Relaxed surfaces of YAu2In (Fm-3m)

Miller indices refer to the conventional cell with roughly a = 6.9 Å. A slab's termination, or an adsorbate's site, needn't be the most stable one. Unless it was free, the lattice is the bulk crystal's, which may come from another functional.

A (110) slab (8 Au, 4 In and 4 Y atoms), relaxed in RPBE:
16
Lattice="5.0055 0 0 0 7.0789 0 0 0 22.8083" pbc="T T F"
Au 2.503 1.734 7.518
Au 2.503 5.345 7.518
In 0 3.539 7.573
Y 0 0 7.811
Y 2.503 3.539 9.951
In 2.503 0 10.173
Au 0 1.744 10.258
Au 0 5.335 10.258
Au 2.503 1.796 12.55
In 0 3.539 12.635
Au 2.503 5.283 12.55
Y 0 0 12.857
Y 2.503 3.539 14.997
In 2.503 0 15.236
Au 0 1.805 15.29
Au 0 5.273 15.29

A (110) slab with H added as an adsorbate (16 Au, 1 H, 8 In and 8 Y atoms), relaxed in RPBE with the first 16 atoms held:
33
Lattice="5.0055 7.0789 0 -5.0055 7.0789 0 0 0 22.8083" pbc="T T F"
In 0 3.539 6.323
Au -2.503 5.345 6.268
Au 2.503 5.345 6.268
Au -2.503 8.813 6.268
Au 2.503 8.813 6.268
In 0 10.618 6.323
Y 0 0 6.561
Y 0 7.079 6.561
Y -2.503 3.539 8.701
Y 2.503 3.539 8.701
In -2.503 7.079 8.923
In 2.503 7.079 8.923
Au 0 1.744 9.008
Au 0 5.335 9.008
Au 0 8.823 9.008
Au 0 12.414 9.008
Au -2.473 5.293 11.329
Au 2.473 5.293 11.329
Au -2.532 8.864 11.33
Au 2.532 8.864 11.33
In 0 10.619 11.326
In 0 3.539 11.363
Y 0 7.097 11.619
Y 0 14.14 11.621
Y -2.292 10.616 13.762
Y 2.292 10.616 13.762
Au 0 2.005 13.963
Au 0 5.075 13.962
In -2.503 7.077 14.012
In 2.503 7.077 14.012
Au 0 8.638 14.234
Au 0 12.591 14.228
H 0 10.594 14.758

A (110) slab with H added as an adsorbate (16 Au, 1 H, 8 In and 8 Y atoms), relaxed in RPBE with the first 16 atoms held:
33
Lattice="5.0055 7.0789 0 -5.0055 7.0789 0 0 0 22.8083" pbc="T T F"
In 0 3.539 6.323
Au -2.503 5.345 6.268
Au 2.503 5.345 6.268
Au -2.503 8.813 6.268
Au 2.503 8.813 6.268
In 0 10.618 6.323
Y 0 0 6.561
Y 0 7.079 6.561
Y -2.503 3.539 8.701
Y 2.503 3.539 8.701
In -2.503 7.079 8.923
In 2.503 7.079 8.923
Au 0 1.744 9.008
Au 0 5.335 9.008
Au 0 8.823 9.008
Au 0 12.414 9.008
Au -2.54 8.874 11.332
Au 2.541 8.874 11.334
In 0.001 10.624 11.322
In 0 3.528 11.359
Au -2.465 5.263 11.359
Au 2.466 5.262 11.359
Y 0 7.113 11.614
Y 0 14.146 11.568
Y -2.192 10.549 13.793
Y 2.193 10.55 13.794
Au -0.002 4.994 13.908
Au -0.001 1.989 13.952
In -2.561 7.065 13.953
In 2.56 7.062 13.954
Au 0 12.665 14.248
Au -0.001 8.339 14.306
H 0 11.006 14.937

A (110) slab with H added as an adsorbate (16 Au, 1 H, 8 In and 8 Y atoms), relaxed in RPBE with the first 16 atoms held:
33
Lattice="5.0055 7.0789 0 -5.0055 7.0789 0 0 0 22.8083" pbc="T T F"
In 0 3.539 6.323
Au -2.503 5.345 6.268
Au 2.503 5.345 6.268
Au -2.503 8.813 6.268
Au 2.503 8.813 6.268
In 0 10.618 6.323
Y 0 0 6.561
Y 0 7.079 6.561
Y -2.503 3.539 8.701
Y 2.503 3.539 8.701
In -2.503 7.079 8.923
In 2.503 7.079 8.923
Au 0 1.744 9.008
Au 0 5.335 9.008
Au 0 8.823 9.008
Au 0 12.414 9.008
Au -2.503 5.194 11.301
Au 2.503 5.33 11.306
Au 2.503 8.828 11.306
Au -2.503 8.964 11.301
In 0 3.539 11.38
In 0 10.618 11.38
Y -4.911 7.079 11.596
Y -0.094 7.079 11.596
Y 2.503 3.6 13.776
Y 2.503 10.558 13.776
Au 0.043 1.824 13.983
Au -0.043 5.255 13.983
In 2.503 7.079 13.954
Au -0.043 8.903 13.983
Au 0.043 12.334 13.983
In -2.503 7.079 14.281
H -2.503 7.079 16.067

A (110) slab (16 Au, 8 In and 8 Y atoms), relaxed in RPBE with the first 16 atoms held:
32
Lattice="5.0055 7.0789 0 -5.0055 7.0789 0 0 0 22.8083" pbc="T T F"
In 0 3.539 6.323
Au -2.503 5.345 6.268
Au 2.503 5.345 6.268
Au -2.503 8.813 6.268
Au 2.503 8.813 6.268
In 0 10.618 6.323
Y 0 0 6.561
Y 0 7.079 6.561
Y -2.503 3.539 8.701
Y 2.503 3.539 8.701
In -2.503 7.079 8.923
In 2.503 7.079 8.923
Au 0 1.744 9.008
Au 0 5.335 9.008
Au 0 8.823 9.008
Au 0 12.414 9.008
Au -2.465 5.278 11.331
Au 2.465 5.278 11.331
Au -2.539 8.879 11.33
Au 2.539 8.879 11.33
In 0 3.538 11.366
In 0 10.622 11.352
Y 0 7.121 11.598
Y 0 14.119 11.596
Y -2.336 10.615 13.775
Y 2.336 10.615 13.775
Au 0 1.963 13.943
Au 0 5.108 13.94
In -2.503 7.075 14.013
In 2.503 7.075 14.013
Au 0 8.647 14.208
Au 0 12.589 14.206

A (110) slab with S added as an adsorbate (16 Au, 8 In, 1 S and 8 Y atoms), relaxed in RPBE with the first 16 atoms held:
33
Lattice="5.0055 7.0789 0 -5.0055 7.0789 0 0 0 22.8083" pbc="T T F"
In 0 3.539 6.323
Au -2.503 5.345 6.268
Au 2.503 5.345 6.268
Au -2.503 8.813 6.268
Au 2.503 8.813 6.268
In 0 10.618 6.323
Y 0 0 6.561
Y 0 7.079 6.561
Y -2.503 3.539 8.701
Y 2.503 3.539 8.701
In -2.503 7.079 8.923
In 2.503 7.079 8.923
Au 0 1.744 9.008
Au 0 5.335 9.008
Au 0 8.823 9.008
Au 0 12.414 9.008
In 0.025 3.539 11.314
Au -2.489 5.23 11.381
Au 2.535 5.231 11.382
Au -2.47 8.927 11.382
Au 2.516 8.928 11.381
In 0.02 10.618 11.388
Y -4.98 7.069 11.547
Y 0.025 7.088 11.547
In -2.472 7.078 13.828
In 2.533 7.08 13.828
Y -2.127 3.539 13.927
Y 2.189 3.539 13.93
Au 0.031 9.13 13.955
Au 0.031 12.106 13.955
Au 0.033 1.13 14.278
Au 0.033 5.949 14.278
S 0.029 3.539 15.513

A (110) slab with S added as an adsorbate (16 Au, 8 In, 1 S and 8 Y atoms), relaxed in RPBE with the first 16 atoms held:
33
Lattice="5.0055 7.0789 0 -5.0055 7.0789 0 0 0 22.8083" pbc="T T F"
In 0 3.539 6.323
Au -2.503 5.345 6.268
Au 2.503 5.345 6.268
Au -2.503 8.813 6.268
Au 2.503 8.813 6.268
In 0 10.618 6.323
Y 0 0 6.561
Y 0 7.079 6.561
Y -2.503 3.539 8.701
Y 2.503 3.539 8.701
In -2.503 7.079 8.923
In 2.503 7.079 8.923
Au 0 1.744 9.008
Au 0 5.335 9.008
Au 0 8.823 9.008
Au 0 12.414 9.008
In 0 3.545 11.34
Au -2.518 5.195 11.423
Au 2.518 5.195 11.423
Au -2.522 8.901 11.357
Au 2.522 8.901 11.357
In 0 10.614 11.394
Y 0 7.112 11.486
Y 0 14.13 11.571
Au 0 5.485 13.896
In -2.37 7.047 13.86
In 2.37 7.047 13.86
Au 0 9.085 13.947
Y -2.206 3.345 13.96
Y 2.206 3.345 13.96
Au 0 12.069 13.998
Au 0 0.83 14.41
S 0 3.236 15.504
